Relaxed structures: P6/mmm YGa2(11-20) on Fddd TiSi2(010)

2 cells of YGa2(11-20) on 3 of TiSi2(010), with [0001] along [30-1]; the film is strained by +2.6% and +0.2% in the plane and −0.7% along its normal. The learned potential PET-MAD placed the film on the substrate, for up to three pairs of terminations. DFT then relaxed up to 6 Å on each side of the interface, with the rest of the substrate held and the rest of the film rigid, and the same atoms of each slab alone.

The interface (24 Ga, 36 Si, 18 Ti and 12 Y atoms), relaxed in r2SCAN+rVV10:
90
Lattice="7.1659 4.2541 0 -7.1659 4.2541 0 0 0 38.4" pbc="T T F"
Si -1.204 2.115 7.364
Si -3.593 6.37 7.364
Si 1.184 6.37 7.364
Ti -7.161 4.252 7.898
Ti -2.383 4.252 7.898
Ti 2.394 4.252 7.898
Si -3.583 2.13 8.64
Si 1.194 2.13 8.64
Si -1.194 6.384 8.64
Si -4.775 4.255 9.044
Si 0.002 4.255 9.044
Si 4.779 4.255 9.044
Ti -1.197 2.128 9.972
Ti 3.581 2.128 9.972
Ti 1.192 6.383 9.972
Si -0.001 0.001 10.655
Si -2.389 4.255 10.655
Si 2.388 4.255 10.655
Si 1.191 2.126 11.212
Si -1.198 6.38 11.212
Si 3.579 6.38 11.212
Ti -4.777 4.255 11.945
Ti 0 4.255 11.945
Ti 4.777 4.255 11.945
Si -1.194 2.127 12.669
Si 3.583 2.127 12.669
Si 1.194 6.381 12.669
Si 0 0 13.291
Si -2.389 4.254 13.291
Si 2.389 4.254 13.291
Ti -3.583 2.138 14.036
Ti -1.192 6.379 14.044
Ti 1.192 2.126 14.056
Si 4.781 4.264 14.691
Si -4.768 4.258 14.751
Si 0.005 4.254 14.774
Si -1.194 2.13 15.33
Si 3.588 2.138 15.322
Si 1.205 6.383 15.325
Ti 0.006 0.004 16.047
Ti -2.374 4.262 16.051
Ti 2.391 4.252 16.124
Si -3.615 2.193 16.81
Si 1.187 2.107 16.851
Si -1.162 6.359 16.965
Si 4.874 4.213 17.18
Si 0.034 4.22 17.356
Si -4.746 4.284 17.49
Ti 3.578 2.205 18.034
Ti -1.289 2.11 18.103
Ti 1.219 6.374 18.054
Si -2.188 4.513 18.611
Si -7.072 4.233 18.651
Si 3.164 4.773 18.711
Ga 0.234 1.639 20.422
Ga 2.696 2.979 20.465
Ga 1.527 5.294 20.506
Ga -1.621 3.213 20.582
Y -4.516 4.183 20.557
Y -1.158 6.582 20.57
Ga 0.052 0.125 22.5
Ga 3.734 2.272 22.597
Ga -2.169 4.427 22.617
Y 4.312 5.407 22.618
Ga 1.457 6.593 22.605
Y 0.764 3.385 22.782
Ga -0.379 1.217 24.653
Ga -1.69 3.274 24.695
Ga 3.196 3.366 24.695
Y -4.621 4.404 24.718
Ga 1.913 5.443 24.696
Y -1.018 6.539 24.691
Ga 0.169 0.149 26.767
Ga 3.752 2.276 26.767
Y 0.761 3.34 26.787
Ga -2.233 4.405 26.768
Y 4.344 5.467 26.787
Ga 1.35 6.532 26.768
Ga -0.415 1.191 28.882
Ga 3.168 3.318 28.882
Ga -1.639 3.361 28.876
Y -4.618 4.402 28.867
Ga 1.944 5.488 28.876
Y -1.035 6.529 28.867
Y 0.759 3.337 30.821
Y 4.341 5.464 30.821
Ga 0.138 0.201 31.129
Ga 3.721 2.328 31.129
Ga -2.198 4.347 31.119
Ga 1.384 6.474 31.119

The strained slab of P6/mmm YGa2(11-20) alone (24 Ga and 12 Y atoms), relaxed in r2SCAN+rVV10:
36
Lattice="7.1659 4.2541 0 -7.1659 4.2541 0 0 0 24" pbc="T T F"
Ga 0.191 1.558 6.596
Ga 2.694 2.981 6.574
Ga -1.119 3.71 6.573
Ga 1.383 5.133 6.596
Y -4.439 4.296 6.9
Y -1.155 6.647 6.9
Ga 0.096 0.149 8.764
Ga 3.745 2.313 8.835
Ga -2.171 4.375 8.834
Ga 1.477 6.54 8.764
Y 4.369 5.471 8.853
Y 0.787 3.344 9.14
Ga -0.391 1.208 10.948
Ga 1.964 5.481 10.948
Ga -1.638 3.326 10.972
Ga 3.211 3.364 10.972
Y -4.596 4.405 10.959
Y -0.997 6.537 10.959
Ga 0.195 0.153 13.049
Ga 3.778 2.28 13.049
Ga -2.207 4.409 13.049
Ga 1.376 6.536 13.049
Y 0.787 3.344 13.068
Y 4.37 5.471 13.068
Y -4.592 4.406 15.149
Y -1.009 6.533 15.149
Ga -0.39 1.195 15.164
Ga 3.193 3.322 15.164
Ga -1.613 3.365 15.157
Ga 1.969 5.492 15.157
Y 0.784 3.341 17.103
Y 4.367 5.468 17.103
Ga 0.163 0.205 17.411
Ga 3.746 2.332 17.411
Ga -2.173 4.351 17.4
Ga 1.41 6.478 17.4
